Relaxed crystal structures

GaS (P2/m), relaxed in r2SCAN:
{"group": "P2/m", "cell": {"a": 12.099, "b": 3.613, "c": 8.52, "beta": 95.09}, "sites": [["Ga", "2n", 0.758, 0.5, 0.1849], ["Ga", "2m", 0.0168, 0, 0.1418], ["Ga", "2n", 0.2755, 0.5, 0.1031], ["Ga", "2m", 0.5171, 0, 0.3601], ["S", "2m", 0.7092, 0, 0.3363], ["S", "2n", 0.9489, 0.5, 0.2758], ["S", "2m", 0.2051, 0, 0.2359], ["S", "2n", 0.4633, 0.5, 0.1994]]}

AlS (P2/m), relaxed in r2SCAN:
{"group": "P2/m", "cell": {"a": 12.1, "b": 3.595, "c": 8.654, "beta": 94.93}, "sites": [["Al", "2n", 0.7612, 0.5, 0.1889], ["Al", "2m", 0.0177, 0, 0.1481], ["Al", "2n", 0.2737, 0.5, 0.1108], ["Al", "2m", 0.5173, 0, 0.3543], ["S", "2m", 0.707, 0, 0.3311], ["S", "2n", 0.9494, 0.5, 0.2776], ["S", "2m", 0.2039, 0, 0.2402], ["S", "2n", 0.46, 0.5, 0.2008]]}

AlS (P2/m), relaxed in r2SCAN:
{"group": "P2/m", "cell": {"a": 24.631, "b": 3.589, "c": 8.602, "beta": 94.82}, "sites": [["Al", "2n", 0.6283, 0.5, 0.1885], ["Al", "2m", 0.7555, 0, 0.1684], ["Al", "2n", 0.8804, 0.5, 0.1592], ["Al", "2m", 0.006, 0, 0.1507], ["Al", "2n", 0.1319, 0.5, 0.1426], ["Al", "2m", 0.2569, 0, 0.1322], ["Al", "2n", 0.3836, 0.5, 0.1128], ["Al", "2m", 0.5057, 0, 0.3525], ["S", "2m", 0.5985, 0, 0.3254], ["S", "2n", 0.7187, 0.5, 0.2918], ["S", "2m", 0.8437, 0, 0.2841], ["S", "2n", 0.9688, 0.5, 0.2746], ["S", "2m", 0.0945, 0, 0.2664], ["S", "2n", 0.2205, 0.5, 0.2588], ["S", "2m", 0.3471, 0, 0.2388], ["S", "2n", 0.4752, 0.5, 0.2019]]}

BS (P2/m), relaxed in r2SCAN:
{"group": "P2/m", "cell": {"a": 21.168, "b": 3.061, "c": 6.739, "beta": 90.97}, "sites": [["B", "2n", 0.6223, 0.5, 0.1437], ["B", "2m", 0.7511, 0, 0.131], ["B", "2n", 0.8759, 0.5, 0.1281], ["B", "2m", 0.0011, 0, 0.1256], ["B", "2n", 0.1263, 0.5, 0.1232], ["B", "2m", 0.2512, 0, 0.119], ["B", "2n", 0.3781, 0.5, 0.1126], ["B", "2m", 0.4996, 0, 0.3694], ["S", "2m", 0.591, 0, 0.2896], ["S", "2n", 0.7104, 0.5, 0.2525], ["S", "2m", 0.8353, 0, 0.2523], ["S", "2n", 0.9603, 0.5, 0.2489], ["S", "2m", 0.0855, 0, 0.2467], ["S", "2n", 0.211, 0.5, 0.2446], ["S", "2m", 0.3368, 0, 0.2333], ["S", "2n", 0.4654, 0.5, 0.2305]]}

BS (P2/m), relaxed in r2SCAN:
{"group": "P2/m", "cell": {"a": 31.734, "b": 3.06, "c": 6.82, "beta": 90.96}, "sites": [["B", "2n", 0.5811, 0.5, 0.1434], ["B", "2m", 0.6672, 0, 0.129], ["B", "2n", 0.7503, 0.5, 0.1261], ["B", "2m", 0.8336, 0, 0.1243], ["B", "2n", 0.917, 0.5, 0.124], ["B", "2m", 0.0005, 0, 0.1242], ["B", "2n", 0.084, 0.5, 0.1245], ["B", "2m", 0.1675, 0, 0.1242], ["B", "2n", 0.2511, 0.5, 0.1225], ["B", "2m", 0.3344, 0, 0.1182], ["B", "2n", 0.4191, 0.5, 0.1107], ["B", "2m", 0.4998, 0, 0.3703], ["S", "2m", 0.5607, 0, 0.2899], ["S", "2n", 0.6401, 0.5, 0.2493], ["S", "2m", 0.7233, 0, 0.2491], ["S", "2n", 0.8064, 0.5, 0.2461], ["S", "2m", 0.8897, 0, 0.2456], ["S", "2n", 0.9731, 0.5, 0.2457], ["S", "2m", 0.0566, 0, 0.246], ["S", "2n", 0.1401, 0.5, 0.246], ["S", "2m", 0.2238, 0, 0.2446], ["S", "2n", 0.3076, 0.5, 0.2428], ["S", "2m", 0.3916, 0, 0.2302], ["S", "2n", 0.4771, 0.5, 0.2318]]}

AlS (P2/m), relaxed in r2SCAN:
{"group": "P2/m", "cell": {"a": 18.355, "b": 3.591, "c": 8.652, "beta": 95.46}, "sites": [["Al", "2m", 0.672, 0, 0.1925], ["Al", "2n", 0.843, 0.5, 0.1657], ["Al", "2m", 0.0106, 0, 0.1501], ["Al", "2n", 0.1774, 0.5, 0.1328], ["Al", "2m", 0.3474, 0, 0.1077], ["Al", "2n", 0.5095, 0.5, 0.3539], ["S", "2n", 0.6344, 0.5, 0.3318], ["S", "2m", 0.7949, 0, 0.2895], ["S", "2n", 0.9629, 0.5, 0.2763], ["S", "2m", 0.1309, 0, 0.2608], ["S", "2n", 0.2996, 0.5, 0.2337], ["S", "2m", 0.4702, 0, 0.2012]]}

BS (C2/m), relaxed in r2SCAN:
{"group": "C2/m", "cell": {"a": 68.755, "b": 3.059, "c": 6.837, "beta": 90.95}, "sites": [["B", "4i", 0.9999, 0, 0.3705], ["B", "4i", 0.5374, 0, 0.1432], ["B", "4i", 0.0771, 0, 0.1283], ["B", "4i", 0.6155, 0, 0.1251], ["B", "4i", 0.154, 0, 0.1232], ["B", "4i", 0.6924, 0, 0.1229], ["B", "4i", 0.2309, 0, 0.1235], ["B", "4i", 0.7695, 0, 0.1244], ["B", "4i", 0.308, 0, 0.125], ["B", "4i", 0.8466, 0, 0.1247], ["B", "4i", 0.3852, 0, 0.1229], ["B", "4i", 0.9236, 0, 0.1183], ["B", "4i", 0.4627, 0, 0.1104], ["S", "4i", 0.028, 0, 0.2899], ["S", "4i", 0.5646, 0, 0.2484], ["S", "4i", 0.103, 0, 0.248], ["S", "4i", 0.6414, 0, 0.2448], ["S", "4i", 0.1798, 0, 0.2443], ["S", "4i", 0.7183, 0, 0.2446], ["S", "4i", 0.2568, 0, 0.2454], ["S", "4i", 0.7953, 0, 0.2461], ["S", "4i", 0.3339, 0, 0.2462], ["S", "4i", 0.8726, 0, 0.2449], ["S", "4i", 0.4112, 0, 0.2428], ["S", "4i", 0.95, 0, 0.2298], ["S", "4i", 0.4895, 0, 0.2321]]}

AlS (C2/m), relaxed in r2SCAN:
{"group": "C2/m", "cell": {"a": 16.629, "b": 3.607, "c": 9.82, "beta": 109.05}, "sites": [["Al", "4i", 0.074, 0, 0.0966], ["Al", "4i", 0.2409, 0, 0.7013], ["Al", "4i", 0.3474, 0, 0.566], ["S", "4i", 0.0652, 0, 0.3284], ["S", "4i", 0.349, 0, 0.3301], ["S", "4i", 0.342, 0, 0.9268]]}
